Relaxed surfaces of MnH3AsO5 (P21)

Miller indices refer to the conventional cell with roughly a = 6.9 Å, b = 16.2 Å, c = 8.1 Å, beta = 95.9°. A slab's termination, or an adsorbate's site, needn't be the most stable one. Unless it was free, the lattice is the bulk crystal's, which may come from another functional.

A (001) slab with H added as an adsorbate (8 As, 25 H, 8 Mn and 40 O atoms, net moment 0.1 μB), relaxed in r2SCAN with the first 40 atoms held:
81
Lattice="6.8053 0 0 0 15.7113 0 0 0 21.3456" pbc="T T F"
O 3.352 14.12 5.747
O 3.82 4.249 5.77
H 2.431 13.779 5.819
As 6.493 9.894 5.87
H 4.937 3.455 6.071
H 3.011 3.784 6.088
O 4.987 9.069 6.112
O 0.595 13.47 6.147
H 0.939 2.611 6.27
H 3.982 5.019 6.353
Mn 3.054 9.328 6.424
O 5.758 2.881 6.458
O 5.571 15.657 6.459
O 1.783 2.708 6.738
H 6.628 12.066 6.744
O 0.992 8.981 6.774
Mn 3.624 15.484 6.813
As 0.118 14.768 7.034
O 6.177 11.254 7.107
O 1.605 0.051 7.189
O 3.391 11.168 7.304
H 4.353 11.371 7.262
O 4.922 5.857 7.693
O 3.095 7.967 7.93
O 3.88 1.469 7.987
As 5.324 2.334 7.996
H 3.078 11.324 8.221
Mn 1.828 1.759 8.324
H 4.936 4.562 8.495
H 1.433 4.511 8.558
As 4.424 7.183 8.586
Mn 1.05 7.819 8.551
O 6.387 14.323 8.594
H 4.803 14.25 8.719
O 3.794 14.369 8.72
O 6.553 1.486 8.775
O 5.729 8.197 8.89
H 6.125 11.685 8.862
O 5.104 3.708 9.018
O 1.817 3.753 9.041
O 2.02 0.545 9.841
O 5.809 11.408 9.762
O 2.658 11.581 9.831
H 1.601 3.835 10.003
O 1.156 6.513 9.99
O 1.135 9.4 9.99
H 2.816 6.427 10.061
O 3.816 6.541 10.12
As 3.215 15.079 10.216
H 2.595 12.452 10.32
Mn 6.748 15.637 10.254
Mn 5.963 9.771 10.483
O 4.65 0.063 10.796
H 4.712 3.744 10.789
O 3.816 9.349 10.861
As 2.339 10.247 10.884
H 6.431 13.385 11.134
O 2.526 13.899 11.116
As 0.678 6.962 11.617
O 6.064 8.017 11.553
O 1.585 3.5 11.727
O 4.395 3.471 11.674
H 3.435 3.689 11.724
H 6.609 13.811 11.728
O 6.723 1.24 11.966
H 1.052 4.298 12.041
Mn 4.029 7.707 11.958
Mn 4.676 1.508 12.163
O 2.056 7.746 12.215
O 0.186 5.609 12.412
O 5.988 10.597 12.36
O 1.858 10.77 12.358
H 3.749 13.039 12.381
O 2.789 1.283 12.536
H 5.386 11.374 12.526
H 0.123 10.816 12.567
As 1.267 2.093 12.876
H 5.209 5.965 12.929
O 4.309 6.341 13.037
O 4.104 12.341 12.954
H 3.329 11.758 13.055

A (010) slab (8 As, 24 H, 8 Mn and 40 O atoms), relaxed in r2SCAN+rVV10+U with the first 40 atoms held:
80
Lattice="6.8053 0 0 -0.8852 7.88 0 0 0 29.8107" pbc="T T F"
O 1.096 4.475 11.36
O 3.724 5.431 11.597
O 0.656 1.576 11.729
Mn 5.776 4.818 11.749
O 4.808 0.776 11.774
Mn 2.709 1.222 12.015
As 2.397 4.775 12.378
As 6.031 1.583 12.604
O 5.516 3.107 13.1
O 2.924 3.238 13.055
H 3.935 3.236 13.175
O 1.898 5.668 13.704
O 6.049 5.884 13.687
H 0.231 5.88 13.788
H 5.768 6.818 13.814
O 2.869 0.413 13.942
O 6.391 0.667 14.033
H 2.03 7.312 13.998
H 2.482 0.774 14.762
H 5.852 1.015 14.815
H 5.371 4.813 15.03
H 1.868 4.864 14.996
H 5.234 3.382 15.699
O 1.683 4.341 15.848
O 4.969 4.321 15.775
O 5.138 1.634 16.106
H 3.501 1.863 16.132
H 2.181 2.747 16.08
O 2.512 1.835 16.248
O 0.995 6.893 16.697
H -0.573 7.051 16.656
O 5.22 7.06 16.774
As 1.465 5.364 17.222
As 5.571 0.722 17.439
Mn 4.96 5.035 17.778
Mn 2.128 0.734 18.087
O 0.237 4.588 18.069
O 2.903 5.372 18.091
O 0.082 1.344 18.274
O 4.254 0.407 18.432
H 4.765 3.278 7.257
H 1.67 3.481 7.466
O 4.029 3.358 7.882
O 0.867 3.654 7.972
H 0.8 4.659 8.07
H 2.538 6.12 8.208
H 3.769 5.14 8.267
O 0.879 6.192 8.287
O 3.514 6.069 8.386
H 6.592 0.785 8.754
O 0.777 0.8 8.921
O 4.964 0.962 8.87
As 4.445 2.467 9.362
As 0.411 7.118 9.578
Mn 0.933 2.813 9.95
O 5.663 3.351 10.112
O 3.009 2.531 10.21
Mn 3.828 7.128 10.226
O 5.884 6.532 10.425
O 1.702 7.486 10.597
O 4.843 3.42 19.211
O 2.222 2.46 19.419
Mn 0.165 3.053 19.616
O 5.267 6.335 19.599
O 1.121 7.146 19.701
Mn 3.199 6.628 19.86
As 3.56 3.059 20.245
As -0.105 6.271 20.451
O 3.041 4.623 20.898
O 0.415 4.774 20.961
H 2.053 4.604 21.071
O -0.137 2.012 21.466
O 4.04 2.143 21.539
H 0.109 1.078 21.568
H 5.691 2.068 21.639
H 3.964 0.607 21.74
O 3.149 7.481 21.83
O -0.525 7.172 21.925
H 3.959 7.308 22.326
H 0.199 7.077 22.56

A (011) slab (16 As, 48 H, 16 Mn and 80 O atoms), relaxed in r2SCAN+rVV10+U with the first 110 atoms held:
160
Lattice="6.8053 0 0 -0.8852 17.5766 0 0 0 32.3801" pbc="T T F"
Mn 4.96 10.87 11.336
As 1.465 11.513 11.381
H 2.03 15.269 11.677
H 4.052 5.429 11.806
O 2.903 10.74 11.778
O 4.808 0.283 11.881
H 0.549 5.422 11.867
Mn 2.709 0.268 12.388
As 4.455 3.215 12.357
H 1.985 7.787 12.444
O 2.996 7.894 12.389
O 0.404 7.912 12.526
O 0.995 12.668 12.512
O 1.983 15.759 12.529
O 0.656 0.682 12.576
O 0.951 4.976 12.641
H -0.573 12.776 12.635
O 3.017 2.434 12.739
O 4.237 4.902 12.655
O 5.22 12.675 12.696
O 5.506 15.791 12.796
Mn 0.96 2.866 12.9
As 5.146 17.48 12.975
H 1.597 15.188 13.219
O 5.264 9.823 13.28
O 5.683 2.806 13.431
H 0.686 5.465 13.446
H 4.967 15.248 13.458
As -0.111 9.038 13.666
Mn 3.211 9.727 13.725
O 1.112 10.142 14.016
H 3.739 5.409 14.184
As 4.686 12.771 14.373
O 3.369 11.743 14.536
O 5.516 0.143 14.559
O 4.252 14.372 14.59
H 3.935 0.134 14.708
O 2.924 0.242 14.656
Mn 1.243 12.198 14.673
O 1.627 14.335 14.833
H 2.616 14.452 14.807
O 1.096 2.311 15.002
H 2.419 5.759 14.997
O 3.408 5.669 15.075
O 6.334 8.172 15.126
O 0.782 5.885 15.191
H 0.068 7.316 15.166
O 3.051 8.367 15.312
O 6.002 12.304 15.303
H 3.438 7.472 15.357
Mn 5.776 2.118 15.483
H 1.296 14.895 15.574
As 2.397 1.536 15.726
O 3.724 2.528 15.963
H 4.349 15.519 15.97
H 3.005 8.756 16.214
O 5.838 4.077 16.422
As 0.349 5.102 16.604
H 6.072 9.142 16.574
O 1.311 11.746 16.819
O 4.084 15.873 16.843
Mn 3.792 4.518 16.884
O 0.798 15.816 16.895
H 4.486 16.759 16.949
H 0.983 16.813 16.979
O 1.898 0.751 17.12
H 0.231 0.771 17.346
O 6.049 0.863 17.304
O 1.666 4.356 17.33
H 4.804 9.586 17.4
O 5.791 9.675 17.351
Mn 6.064 11.885 17.435
H 5.608 6.498 17.639
O 3.137 9.756 17.552
O 3.938 12.386 17.567
O -0.185 6.388 17.684
O 4.04 6.531 17.799
As 2.638 11.342 17.756
O -0.648 13.941 18.111
H 5.768 1.168 18.196
Mn 4.075 14.403 18.38
As 0.58 15.046 18.425
H 2.03 1.225 18.721
H 3.167 8.962 18.85
O 2.018 14.273 18.822
O 3.922 3.816 18.924
H -0.336 8.954 18.91
Mn 1.824 3.801 19.432
As 3.57 6.748 19.401
O 2.11 11.426 19.433
H 1.1 11.32 19.488
O 1.983 1.715 19.572
O 6.576 4.215 19.62
O -0.481 11.445 19.57
O 0.11 16.201 19.556
O 3.351 8.434 19.699
O 0.065 8.509 19.684
O 4.335 16.207 19.74
H 5.347 16.309 19.679
O 5.506 1.747 19.84
O 2.131 5.967 19.783
Mn 0.075 6.398 19.944
As 5.146 3.436 20.018
H 1.597 1.144 20.263
O 4.379 13.356 20.324
H 4.967 1.205 20.502
O 4.798 6.338 20.474
H -0.199 8.998 20.49
As 5.809 12.571 20.71
Mn 2.326 13.26 20.768
H 4.688 1.86 7.269
O 4.131 1.391 7.894
H 3.168 1.768 7.865
O 1.751 2.172 8.11
H 5.271 12.932 9.252
O 6.674 0.6 9.496
As 1.261 1.515 9.54
H 0.106 5.669 9.508
O 2.101 8.284 9.846
H 2.724 12.568 9.816
Mn 4.718 1.106 9.894
O 1.773 12.393 9.905
O 4.732 12.761 10.034
H 5.527 6.115 10.217
O -0.263 6.226 10.202
O 2.575 0.742 10.313
O 4.004 6.266 10.444
Mn 0.14 8.332 10.479
O 4.806 8.886 10.486
O 0.829 2.888 10.641
H 6.648 3.001 10.578
As 3.472 7.826 10.677
H 4.917 13.484 10.655
O 4.946 3.036 10.765
O 0.19 10.5 10.952
O 0.266 13.578 21.198
As 3.856 16.278 21.452
O 4.622 3.629 21.595
O 2.497 15.251 21.63
Mn 0.365 15.785 21.624
O 4.271 0.276 21.693
O 1.921 3.718 21.687
H 2.905 3.593 21.769
O 1.754 0.249 22.019
H 2.768 0.385 21.967
O 0.2 5.894 22.022
O 5.327 11.661 22.147
O 5.216 15.768 22.275
Mn 4.855 5.546 22.466
H 1.371 0.898 22.621
H 6.093 11.315 22.621
H 3.55 11.783 22.628
O 2.653 12.167 22.651
As 1.492 5.088 22.797
O 2.891 5.987 22.881
H 2.665 12.784 23.391
O 0.971 4.401 24.204
H 6.389 4.877 24.483
O 5.443 5.294 24.474
H 4.866 4.813 25.071

A (10-1) slab (16 As, 48 H, 16 Mn and 80 O atoms), relaxed in r2SCAN+rVV10+U:
160
Lattice="9.856 0 0 0 15.7113 0 0 0 27.5663" pbc="T T F"
O 5.707 8.523 8.043
O 0.755 13.635 8.03
H 6.64 8.653 8.301
H 1.689 13.518 8.29
H 8.597 1.874 8.716
H 3.692 4.564 8.732
O 3.475 7.289 8.885
O 8.373 14.866 8.869
O 8.407 7.843 9.027
O 3.446 14.326 9.009
O 9.801 10.158 9.209
O 4.818 12.005 9.178
O 7.997 2.056 9.449
As 9.635 13.949 9.435
O 3.092 4.387 9.467
As 4.733 8.211 9.45
O 1.553 2.079 9.649
H 2.044 2.925 9.569
H 6.977 3.532 9.558
H 9.54 11.044 9.595
H 4.595 11.12 9.587
Mn 2.423 0.196 9.683
O 6.498 4.384 9.652
Mn 7.381 6.261 9.695
Mn 6.936 0.074 9.976
Mn 2.04 6.372 9.995
As 9.286 8.798 10.103
As 4.322 13.366 10.083
O 4.321 9.64 10.225
O 9.228 12.52 10.213
H 8.59 2.087 10.264
H 3.686 4.355 10.28
H 0.949 2.151 10.43
H 5.898 4.31 10.436
O 5.779 7.324 10.479
O 0.821 14.841 10.463
O 0.815 7.979 10.632
O 5.71 14.179 10.612
O 5.473 1.394 10.682
O 0.577 5.053 10.7
H 2.922 10.141 11.216
H 7.837 12.025 11.201
O 3.414 12.906 11.437
O 8.377 9.257 11.457
O 3.168 0.148 11.596
O 9.499 1.975 11.579
O 4.603 4.477 11.596
O 8.127 6.299 11.61
H 5.098 9.786 11.661
H 0.149 12.367 11.651
O 3.108 6.767 11.808
O 8.004 15.394 11.788
As 4.604 0.924 12.029
As 9.563 5.525 12.046
O 2.378 10.136 12.03
O 7.284 12.032 12.009
H 1.902 10.984 12.123
H 6.832 11.173 12.12
Mn 6.847 7.935 12.301
Mn 1.886 14.227 12.286
H 4.315 3.168 12.39
H 9.245 3.284 12.39
O 5.68 9.786 12.475
O 0.731 12.368 12.465
As 9.086 0.686 12.583
As 4.192 5.765 12.601
Mn 1.704 8.236 12.609
Mn 6.599 13.924 12.59
H 9.204 9.354 12.816
H 4.241 12.807 12.796
O 4.097 2.323 12.901
O 9.061 4.124 12.92
O 5.448 15.706 13.144
O 0.549 6.454 13.162
H 5.104 9.983 13.246
H 0.154 12.174 13.236
O 5.509 6.528 13.291
O 0.547 15.634 13.275
O 9.81 9.274 13.633
O 4.847 12.888 13.613
O 8.221 1.418 13.934
O 3.328 5.032 13.953
H 3.071 2.127 14.32
H 8.021 4.319 14.33
O 7.629 7.779 14.292
O 2.667 14.384 14.276
O 2.728 7.85 14.422
O 7.627 14.31 14.404
O 8.97 11.98 14.646
O 4.078 10.179 14.665
H 8.827 1.498 14.751
H 3.934 4.952 14.771
Mn 6.472 0.38 14.957
Mn 1.576 6.069 14.976
As 8.945 8.541 14.984
As 3.984 13.62 14.965
O 2.495 1.93 15.091
O 7.444 4.512 15.101
H 3.86 11.024 15.177
H 8.787 11.139 15.177
Mn 1.328 0.08 15.265
Mn 6.289 6.371 15.281
H 6.273 3.129 15.443
H 1.343 3.317 15.446
O 5.797 2.28 15.536
As 3.572 8.779 15.537
As 8.468 13.381 15.52
O 0.891 4.176 15.557
O 0.171 7.538 15.778
O 5.068 14.622 15.759
H 3.077 1.931 15.905
H 8.026 4.512 15.915
O 5.007 8.003 15.97
O 8.532 9.831 15.987
O 3.572 12.332 15.97
O 0.048 14.155 15.957
O 9.655 1.401 16.109
O 4.761 5.051 16.129
H 5.253 2.286 16.35
H 0.338 4.169 16.365
O 7.36 0.123 16.935
O 2.702 9.25 16.885
O 7.598 12.909 16.866
O 2.465 6.323 16.954
O 7.354 6.985 17.103
H 7.226 10.006 17.136
H 2.277 12.166 17.13
O 2.396 15.18 17.088
O 3.854 1.785 17.341
H 9.441 9.943 17.303
H 4.489 12.211 17.287
O 8.803 4.664 17.354
As 8.745 0.942 17.463
As 3.853 5.51 17.484
Mn 1.239 7.93 17.591
Mn 6.135 14.228 17.571
Mn 5.752 8.051 17.884
O 6.622 9.934 17.917
O 1.677 12.24 17.914
Mn 0.794 14.117 17.871
H 8.491 3.188 17.971
H 3.581 3.265 17.979
H 6.131 10.781 17.998
H 1.199 11.388 18.008
As 3.442 0.355 18.116
As 8.396 6.094 18.131
O 0.179 9.912 18.117
O 5.083 12.242 18.099
O 8.231 2.303 18.358
O 3.357 4.149 18.388
O 9.624 15.699 18.539
O 4.729 6.47 18.558
O 9.658 7.01 18.698
O 4.701 15.145 18.682
H 4.483 12.42 18.834
H 9.434 9.73 18.851
H 1.536 0.797 19.265
H 6.486 5.662 19.277
O 2.468 0.668 19.523
O 7.42 5.78 19.536

A (10-1) slab (24 As, 72 H, 24 Mn and 120 O atoms), relaxed in r2SCAN+rVV10+U:
240
Lattice="9.856 0 0 0 15.7113 0 0 0 33.0072" pbc="T T F"
O 5.523 8.506 7.899
H 6.453 8.656 8.159
O 0.947 13.588 8.194
H 1.88 13.468 8.453
H 3.534 4.582 8.609
O 3.269 7.317 8.739
H 8.761 1.909 8.842
O 8.207 7.837 8.876
O 8.581 14.849 9.018
O 9.499 10.183 9.055
O 3.657 14.294 9.163
As 4.545 8.213 9.308
O 2.945 4.404 9.353
O 5.115 11.984 9.395
O 8.145 2.068 9.568
H 2.057 2.869 9.551
H 6.966 3.506 9.598
O 6.415 4.317 9.6
Mn 7.181 6.254 9.55
H 9.469 11.033 9.577
H 4.672 11.113 9.619
As 9.828 13.919 9.598
O 1.649 1.991 9.715
Mn 2.617 0.161 9.827
Mn 1.834 6.382 9.834
As 9.07 8.797 9.958
Mn 7.143 0.049 10.116
O 4.163 9.649 10.083
H 3.546 4.381 10.165
As 4.536 13.347 10.246
O 5.573 7.303 10.333
H 8.729 2.112 10.378
H 5.799 4.255 10.37
O 9.401 12.496 10.377
H 1.066 2.064 10.514
O 0.36 5.067 10.519
O 0.615 7.998 10.481
O 1.023 14.808 10.619
O 5.68 1.369 10.81
O 5.913 14.167 10.784
H 2.82 10.106 11.091
O 8.164 9.238 11.32
H 7.987 11.969 11.388
O 4.427 4.455 11.483
O 7.922 6.334 11.462
O 2.893 6.744 11.648
H 4.958 9.839 11.565
O 3.604 12.899 11.588
O 9.7 1.938 11.717
O 3.35 0.199 11.754
H 0.321 12.388 11.813
As 9.343 5.523 11.868
O 2.25 10.086 11.888
O 8.193 15.361 11.937
H 1.94 10.98 12.13
As 4.819 0.927 12.171
Mn 6.627 7.93 12.172
H 6.855 11.182 12.176
O 7.449 11.956 12.206
H 9.192 3.263 12.335
H 4.397 3.158 12.417
O 5.533 9.825 12.376
As 3.974 5.753 12.458
Mn 1.511 8.221 12.462
Mn 2.09 14.236 12.45
H 8.999 9.306 12.631
O 0.92 12.402 12.614
As 9.27 0.662 12.728
O 8.742 4.11 12.655
Mn 6.811 13.898 12.755
H 4.436 12.819 12.922
O 4.4 2.367 13.043
O 0.34 6.418 13.002
O 5.261 6.555 13.16
H 4.947 9.978 13.151
O 5.634 15.698 13.295
O 9.613 9.215 13.449
H 0.37 12.214 13.408
O 0.713 15.601 13.44
O 5.046 12.905 13.738
O 3.086 5.027 13.793
H 7.676 4.353 13.963
O 8.375 1.395 14.057
O 7.389 7.773 14.176
H 3.115 2.121 14.252
O 2.494 7.869 14.305
O 2.853 14.39 14.45
H 3.68 4.925 14.615
O 3.923 10.134 14.577
O 7.816 14.245 14.591
O 7.134 4.536 14.763
Mn 1.314 6.084 14.832
As 8.733 8.538 14.816
H 8.971 1.503 14.872
O 9.362 12.02 14.885
O 2.533 1.968 15.028
Mn 6.632 0.308 15.121
As 4.167 13.582 15.109
H 1.334 3.315 15.215
Mn 6.02 6.367 15.155
H 3.901 10.955 15.169
H 8.918 11.151 15.173
H 6.231 3.07 15.297
O 0.745 4.096 15.264
Mn 1.478 0.056 15.435
As 3.368 8.743 15.44
H 7.74 4.423 15.548
O 9.761 7.527 15.676
As 8.702 13.376 15.724
H 3.119 2.064 15.83
O 6.111 2.227 15.776
O 8.337 9.871 15.751
H 0.139 3.988 16.024
O 4.483 4.978 15.981
O 4.725 7.886 15.952
O 3.736 12.254 16.031
O 5.216 14.579 15.961
O 9.801 1.407 16.246
O 0.202 14.225 16.245
H 5.352 2.301 16.396
H 6.911 10.156 16.611
O 2.205 6.369 16.762
O 2.462 9.263 16.761
O 8.527 4.398 16.976
O 7.047 6.723 17.046
H 2.267 11.843 16.983
O 7.78 12.833 17.026
O 7.538 0.031 17.055
H 9.144 9.919 17.177
O 6.152 10.083 17.231
O 3.926 2.016 17.256
As 3.56 5.521 17.283
O 2.502 15.383 17.331
H 4.523 12.278 17.46
As 8.894 0.888 17.568
Mn 0.928 7.912 17.572
H 6.032 10.925 17.71
O 1.662 11.951 17.743
H 8.362 3.099 17.838
H 3.344 3.296 17.834
H 1.073 11.171 17.792
As 8.096 5.727 17.898
Mn 5.63 8.163 17.886
Mn 6.243 14.223 17.852
O 9.729 9.824 17.979
O 2.901 4.164 18.122
H 3.292 9.358 18.136
As 3.53 0.682 18.192
O 5.129 12.392 18.244
Mn 1.092 13.94 18.175
O 8.34 2.278 18.431
O 4.447 6.39 18.417
H 8.583 12.781 18.392
O 9.41 6.534 18.557
O 9.769 0.013 18.702
H 9.148 9.977 18.755
O 4.873 15.628 18.831
O 3.888 9.251 18.951
H 4.586 12.208 19.044
O 9.177 12.883 19.214
O 7.216 5.05 19.27
O 2.65 1.359 19.558
H 2.037 4.358 19.599
O 1.694 7.745 19.567
O 6.629 7.843 19.712
O 7.002 14.411 19.847
H 7.316 2.122 19.857
O 7.863 10.223 19.965
O 2.066 14.274 20.005
H 7.827 4.964 20.086
Mn 5.452 6.042 20.252
As 2.993 8.518 20.279
H 3.264 1.451 20.377
O 1.486 4.547 20.393
O 3.521 11.966 20.352
Mn 0.896 0.365 20.545
As 8.289 13.609 20.549
O 6.73 1.969 20.632
Mn 0.317 6.381 20.557
H 7.866 11.014 20.59
H 3.071 11.119 20.673
Mn 5.636 0.075 20.836
H 5.407 3.326 20.832
O 4.813 4.101 20.801
As 7.444 8.783 20.837
H 0.467 3.125 20.877
O 0.157 2.23 21.119
O 4.07 7.505 21.07
As 2.92 13.378 21.139
H 2.085 4.533 21.195
O 8.912 8.054 21.253
O 2.563 9.794 21.29
H 7.305 1.983 21.443
O 8.659 5.044 21.419
O 9.37 14.599 21.359
O 7.835 12.31 21.524
O 4.341 14.189 21.546
H 4.276 4.113 21.619
O 4.099 1.382 21.687
H 9.443 2.25 21.916
O 6.349 6.312 22.224
O 6.583 9.224 22.198
O 1.384 6.952 22.388
O 1.792 0.143 22.527
H 1.34 9.92 22.494
O 2.047 12.922 22.488
O 2.862 4.64 22.63
H 3.533 9.967 22.629
H 6.464 12.111 22.638
O 6.69 15.158 22.674
As 7.727 5.491 22.762
H 8.716 12.237 22.842
O 8.099 1.794 22.924
Mn 5.12 7.905 22.891
As 3.193 0.942 23.05
Mn 9.645 8.017 23.181
Mn 0.572 14.238 23.174
O 0.758 9.846 23.293
H 2.794 3.178 23.43
H 7.591 3.258 23.388
As 2.435 6.063 23.41
O 4.118 9.923 23.439
H 5.297 11.362 23.409
O 5.847 12.173 23.407
H 0.349 10.724 23.457
Mn 5.082 14.11 23.457
O 7.148 4.128 23.613
As 7.718 0.358 23.7
O 9.318 12.26 23.654
O 8.606 6.439 23.845
O 2.763 2.328 23.952
O 3.682 6.993 23.99
O 4.056 15.692 24.131
H 3.502 9.765 24.165
O 8.994 15.172 24.268
H 8.729 12.438 24.398
H 0.527 5.612 24.554
H 5.81 0.8 24.849
O 1.46 5.732 24.813
O 6.74 0.651 25.108

A (100) slab (16 As, 48 H, 16 Mn and 80 O atoms), relaxed in r2SCAN+rVV10+U:
160
Lattice="7.9296 0 0 0 15.7113 0 0 0 29.6565" pbc="T T F"
O 2.903 7.557 7.046
H 5.203 8.567 7.075
O 5.208 8.607 8.043
O 3.984 13.739 8.048
H 0.053 10.994 8.191
H 5.57 13.424 8.177
O 0.291 10.071 8.328
As 3.404 8.223 8.424
H 1.3 10.005 8.438
O 6.476 13.077 8.51
O 2.749 9.707 8.904
O 0.388 6.824 8.999
Mn 7.14 8.436 8.951
H 6.157 12.445 9.177
Mn 0.113 14.273 9.335
O 1.18 0.207 9.446
H 3.709 10.918 9.416
As 3.32 13.175 9.442
O 1.635 12.866 9.54
H 3.228 4.338 9.782
O 4.224 4.253 9.824
O 1.634 4.459 9.858
O 3.577 7.312 9.851
O 4.144 11.69 9.875
H 4.402 3.356 10.146
As 0.711 5.771 10.251
Mn 5.144 6.035 10.365
H 2.16 9.879 10.5
O 3.453 1.401 10.598
H 1.201 3.166 10.594
O 7.05 5.076 10.692
O 6.291 7.889 10.711
As 1.861 0.943 10.789
O 3.72 14.155 10.769
Mn 5.001 0.084 11.039
O 0.905 2.354 11.135
O 6.797 14.49 11.065
H 7.125 2.025 11.163
H 1.027 12.747 11.198
O 6.165 1.868 11.316
O 1.965 9.786 11.467
H 1.004 9.925 11.601
H 7.003 4.913 11.685
O 1.203 6.562 11.669
O 7.143 10.161 11.765
Mn 2.936 7.838 11.909
As 6.169 8.771 12.143
H 6.778 11.005 12.203
O 0.834 12.907 12.163
O 1.619 15.701 12.176
H 6.004 2.077 12.264
O 4.461 6.346 12.306
H 2.957 11.18 12.349
O 4.593 9.248 12.45
H 4.368 11.809 12.516
As 7.175 13.637 12.478
Mn 2.847 13.945 12.671
O 3.444 11.886 12.817
O 6.168 12.335 12.758
O 4.48 15.346 13.068
O 6.701 5.012 13.293
O 6.853 7.948 13.433
As 5.124 5.505 13.609
O 4.109 4.119 13.71
Mn 0.427 6.395 13.677
O 7.34 14.598 13.84
H 4.646 3.268 13.877
O 2.08 7.791 13.885
O 5.509 2.029 13.953
H 0.573 3.101 14.049
H 4.306 9.32 13.977
H 2.476 4.409 14.056
Mn 1.014 0.336 14.15
O 0.18 2.254 14.336
H 7.129 2.309 14.277
O 1.54 4.616 14.286
As 4.589 0.694 14.364
H 5.715 12.37 14.387
O 2.218 14.252 14.641
O 2.986 1.339 14.674
O 4.951 6.396 15.015
O 4.184 9.195 14.983
H 1.454 4.514 15.269
As 2.581 8.55 15.292
O 6.989 10.11 15.32
H 0.041 10.165 15.379
O 5.63 12.472 15.37
Mn 6.156 8.192 15.506
H 6.597 10.957 15.607
H 4.694 12.265 15.6
H 2.864 1.465 15.68
O 1.66 9.885 15.703
O 7.76 6.742 15.816
H 2.523 11.124 15.779
O 5.09 15.646 15.771
O 3.06 11.975 15.946
As 2.045 13.36 16.048
Mn 6.743 14.251 15.979
O 0.317 0.093 16.223
O 0.469 12.867 16.364
O 2.69 7.49 16.588
O 3.725 4.03 16.839
O 1.002 4.479 16.899
Mn 4.323 6.089 16.985
H 2.802 3.954 17.14
O 2.577 1.393 17.207
As 7.924 5.782 17.178
H 4.213 3.325 17.307
H 1.166 9.932 17.392
O 2.709 14.202 17.35
As 1.001 0.916 17.513
H 0.391 3.149 17.454
O 6.336 5.052 17.494
O 5.551 7.845 17.481
Mn 4.234 15.693 17.747
O 0.027 2.305 17.891
H 0.167 12.769 17.972
O 5.967 14.418 17.988
H 6.166 2.069 18.056
O 5.205 1.93 18.189
O 1.005 9.723 18.34
H 6.142 4.891 18.458
H 0.044 9.881 18.493
O 6.264 10.209 18.521
O 0.373 6.634 18.591
Mn 2.169 7.94 18.617
O 0.879 0.034 18.946
O 3.45 6.299 18.887
As 5.309 8.799 18.868
O 0.12 12.931 18.964
O 3.717 9.257 19.059
H 5.969 11.022 19.063
H 5.01 2.023 19.157
Mn 2.026 13.891 19.292
As 6.459 13.627 19.405
H 2.768 11.212 19.511
O 3.026 3.834 19.782
O 2.946 12.109 19.833
O 5.536 12.314 19.798
O 3.593 15.167 19.806
H 3.942 12.194 19.875
O 5.535 5.01 20.116
H 3.46 3.063 20.241
As 3.85 5.319 20.215
O 5.99 8.063 20.211
Mn 7.057 6.417 20.321
H 1.013 4.589 20.48
Mn 0.03 0.581 20.706
O 6.781 14.68 20.657
O 4.421 1.851 20.753
O 0.694 5.221 21.147
As 3.766 0.367 21.233
H 5.87 2.149 21.218
O 6.879 2.215 21.328
H 7.117 3.138 21.466
H 1.6 5.569 21.48
O 1.962 0.751 21.613
O 3.186 5.883 21.608
H 1.967 0.711 22.582
O 4.267 15.413 22.611
